Relaxed point defects in HgCdP8 (P-1)

Each is one defect in a periodic cell, named by the atoms that it adds and removes. Nearby atoms may have rearranged, and its site needn't be the most stable one. Unless it was free, the lattice is the bulk crystal's, which may come from another functional.

P in place of one Cd atom (Cd4Hg5P41, charge -1), relaxed in r2SCAN:
50
Lattice="3.8962 5.326 7.477 6.8743 -0.0114 -7.7533 -5.2685 10.3927 0.258" pbc="T T T"
Hg 6.769 0.137 -7.45
P 3.541 7.274 -6.878
P 4.978 1.175 -5.659
P 2.658 8.878 -5.679
P 5.013 6.276 -5.625
P 4.009 4.697 -4.493
P 4.262 9.846 -4.549
P 6.735 3.292 -4.166
Cd 0.781 7.798 -3.708
P 2.751 0.411 -3.145
P 2.868 10.882 -3.105
P 2.652 5.736 -3.01
P 7.37 4.159 -2.321
P 4.302 1.509 -2.036
P 1.746 4.086 -1.888
P 4.317 6.668 -1.924
P 1.939 9.309 -1.93
P 4.448 11.872 -1.929
P -0.961 6.621 -1.694
P 3.311 3.042 -0.815
P 3.432 8.305 -0.756
P 3.589 13.509 -0.787
P -1.92 8.272 -0.589
Hg 5.182 5.138 -0.119
Hg 5.308 10.416 -0.066
Hg 0.142 10.462 -0.041
Hg -0.336 5.053 0.237
P 7.361 7.389 0.571
P 2.041 7.348 0.734
P 2.113 12.567 0.661
P 2.029 2.124 0.812
P 6.439 9.051 1.703
P 1.138 9.024 1.838
P 1.141 14.138 1.841
P 3.644 6.44 1.877
P 3.615 11.632 1.891
P 1.179 3.921 1.991
P -1.683 11.478 2.093
P 2.713 9.996 3
P 2.696 15.181 2.996
P 2.789 4.898 3.098
Cd 4.915 7.871 3.637
Cd -0.577 7.883 3.745
Cd -0.469 12.915 3.905
P 1.444 5.919 4.561
P 1.399 10.969 4.579
P 0.396 9.385 5.665
P 0.419 14.552 5.729
P 2.975 6.858 5.794
P 1.884 8.418 6.876

P in place of one Cd atom (Cd4Hg5P41, charge -3), loosely relaxed in r2SCAN:
50
Lattice="3.8962 5.326 7.477 6.8743 -0.0114 -7.7533 -5.2685 10.3927 0.258" pbc="T T T"
P 3.593 7.433 -6.755
P 5.109 6.375 -5.651
P 2.596 9.101 -5.656
P 6.11 1.282 -4.491
P 4.228 4.733 -4.507
P 4.203 10.016 -4.488
Cd 6.115 7.814 -3.766
Cd 0.716 7.892 -3.744
P 2.877 0.5 -3.289
P 2.803 5.757 -3.063
P 2.969 10.957 -2.871
P 4.78 1.561 -2.716
P 7.289 3.978 -2.162
P 1.839 4.148 -1.947
P 2.085 9.211 -1.924
P 4.393 6.603 -1.819
P -1.037 6.723 -1.714
P 4.52 11.903 -1.666
P 3.271 2.878 -0.944
P 3.551 8.288 -0.672
P 3.556 13.596 -0.595
P -1.88 8.359 -0.538
Hg 5.183 4.606 -0.446
Hg 0.454 10.682 -0.388
Hg 0.507 0.31 -0.117
Hg 0.408 5.426 0.009
Hg 5.747 10.573 0.041
P 7.213 7.457 0.543
P 1.989 2.356 0.845
P 2.1 7.433 0.837
P 2.144 12.485 0.774
P 8.663 6.033 1.406
P 1.007 9.11 1.788
P 6.517 9.047 1.857
P 0.918 13.91 1.899
P 0.97 3.944 1.991
P 3.629 6.459 2.024
P 3.619 11.529 1.991
P -1.746 11.649 2.156
P 2.487 14.958 2.926
P 2.598 4.893 3.11
P 2.506 10.039 3.069
Cd 4.298 8.151 3.865
Cd -0.907 13.155 4.142
P 1.259 5.782 4.71
P 1.245 11.056 4.664
P 0.39 9.373 5.739
P 0.552 14.726 5.731
P 2.818 6.862 5.782
P 1.893 8.438 6.975

P in place of one Cd atom (Cd4Hg5P41, charge -5), loosely relaxed in r2SCAN:
50
Lattice="3.8962 5.326 7.477 6.8743 -0.0114 -7.7533 -5.2685 10.3927 0.258" pbc="T T T"
P 3.597 7.374 -6.732
P 2.604 9.064 -5.663
P 5.028 6.288 -5.595
P 5.956 1.444 -4.749
P 4.243 4.527 -4.402
P 4.19 9.966 -4.448
Cd 0.772 7.877 -3.666
P 2.797 0.668 -3.524
P 4.513 1.945 -3.214
P 2.805 5.672 -3.027
P 2.916 10.936 -2.872
P 7.337 3.993 -2.135
P 4.41 6.601 -1.852
P 1.776 4.187 -1.82
P 1.988 9.267 -1.82
P -1.006 6.713 -1.653
P 4.502 11.823 -1.652
P 3.244 2.87 -0.903
P 3.516 8.238 -0.697
Hg -0.075 10.921 -0.576
P 3.597 13.546 -0.588
P -1.829 8.429 -0.543
Hg 5.142 4.629 -0.428
Hg 0.633 0.317 -0.136
Hg 5.715 10.59 0.208
Hg 0.207 5.422 0.28
P 7.194 7.418 0.465
P 2.123 12.425 0.74
P 2.068 2.349 0.922
P 2.117 7.409 0.891
P 8.643 5.945 1.207
P 6.534 8.921 1.919
P 1.075 9.085 1.856
P 0.908 13.867 1.857
P 3.704 6.462 2.014
P 3.624 11.576 2.036
P 1.064 3.882 2.129
P -1.708 11.613 2.258
P 2.445 14.993 2.853
P 2.718 4.892 3.133
P 2.581 10.034 3.112
Cd -0.425 7.771 3.754
Cd 4.403 8.163 3.863
Cd -0.839 13.132 4.26
P 1.366 5.762 4.743
P 1.297 11.04 4.699
P 0.37 9.359 5.729
P 0.66 14.809 5.702
P 2.89 6.895 5.799
P 1.886 8.451 6.964

P in place of one Cd atom (Cd4Hg5P41, charge -2, atomic moments summing to 0.5 μB), relaxed in r2SCAN:
50
Lattice="3.8962 5.326 7.477 6.8743 -0.0114 -7.7533 -5.2685 10.3927 0.258" pbc="T T T"
P 3.618 7.364 -6.85
P 4.902 1.007 -5.75
P 5.103 6.323 -5.69
P 2.712 8.973 -5.667
P 4.366 9.918 -4.564
P 4.168 4.748 -4.516
P 5.622 1.99 -4.003
Cd 6.126 7.801 -3.807
Cd 0.75 7.766 -3.661
P 2.732 0.4 -3.285
P 2.744 5.775 -3.071
P 3.036 10.92 -3.058
P 4.4 1.428 -2.307
P 7.321 3.999 -2.2
P 2.045 9.318 -1.967
P 1.86 4.13 -1.95
P 4.356 6.686 -1.899
P 4.508 11.909 -1.798
P -1.004 6.661 -1.741
P 3.376 3 -0.943
P 3.516 8.33 -0.719
P 3.571 13.564 -0.66
P -1.877 8.328 -0.61
Hg 5.365 4.801 -0.515
Hg 0.472 10.613 -0.184
Hg 5.708 10.548 -0.078
Hg 0.296 0.241 0.081
Hg 0.223 5.328 0.122
P 7.277 7.45 0.57
P 2.164 12.515 0.749
P 1.966 2.288 0.847
P 2.086 7.384 0.767
P 1.055 9.033 1.813
P 6.481 9.068 1.794
P 1.057 14.048 1.844
P 3.619 6.406 1.942
P 3.651 11.533 1.938
P 0.964 3.828 2.042
P -1.687 11.62 2.068
P 2.591 10.001 3.031
P 2.628 15.019 2.981
P 2.603 4.861 3.079
Cd 4.399 8.076 3.789
Cd -0.899 13.163 4.026
P 1.3 11.005 4.607
P 1.304 5.794 4.676
P 0.428 9.352 5.715
P 0.454 14.646 5.733
P 2.868 6.831 5.791
P 1.932 8.434 6.954

P in place of one Cd atom (Cd4Hg5P41, charge +2, atomic moments summing to 0.6 μB), relaxed in r2SCAN:
50
Lattice="3.8962 5.326 7.477 6.8743 -0.0114 -7.7533 -5.2685 10.3927 0.258" pbc="T T T"
P 3.542 7.32 -6.88
P 5.038 1.133 -5.788
P 2.647 8.928 -5.678
P 5.021 6.324 -5.638
P 4.248 9.963 -4.584
P 4.126 4.694 -4.495
P 7.02 2.527 -4.017
Cd 0.855 7.814 -3.702
P 2.761 0.518 -3.113
P 2.736 5.754 -3.025
P 3.083 11.047 -3.007
P 7.32 3.96 -2.327
P 4.32 1.56 -1.981
P 1.859 9.517 -1.953
P 1.745 4.178 -1.861
P 4.34 6.769 -1.937
P 4.636 11.97 -1.797
P -0.958 6.643 -1.689
P 3.332 3.158 -0.808
P 3.371 8.42 -0.817
P 3.546 13.51 -0.722
P -1.917 8.305 -0.595
Hg 5.125 5.264 -0.055
Hg 5.393 15.653 0.036
Hg 5.189 10.306 0.072
Hg -0.084 10.445 0.11
Hg -0.513 5.011 0.283
P 7.367 7.397 0.544
P 2.022 2.107 0.696
P 1.977 7.398 0.664
P 2.094 12.556 0.725
P 3.555 6.453 1.844
P 1.117 9.024 1.849
P 6.491 8.988 1.783
P 1.193 14.237 1.829
P 3.618 11.63 1.949
P 1.161 3.702 1.983
P -1.669 11.577 2.085
P 2.77 4.813 3.017
P 2.691 9.987 3.027
P 2.724 15.233 3.044
Cd -0.477 7.828 3.75
Cd 4.787 7.914 3.702
Cd -0.298 13.021 3.777
P 1.356 5.774 4.464
P 1.388 10.994 4.581
P 2.855 6.771 5.703
P 0.335 9.41 5.656
P 0.44 14.606 5.704
P 1.836 8.387 6.798
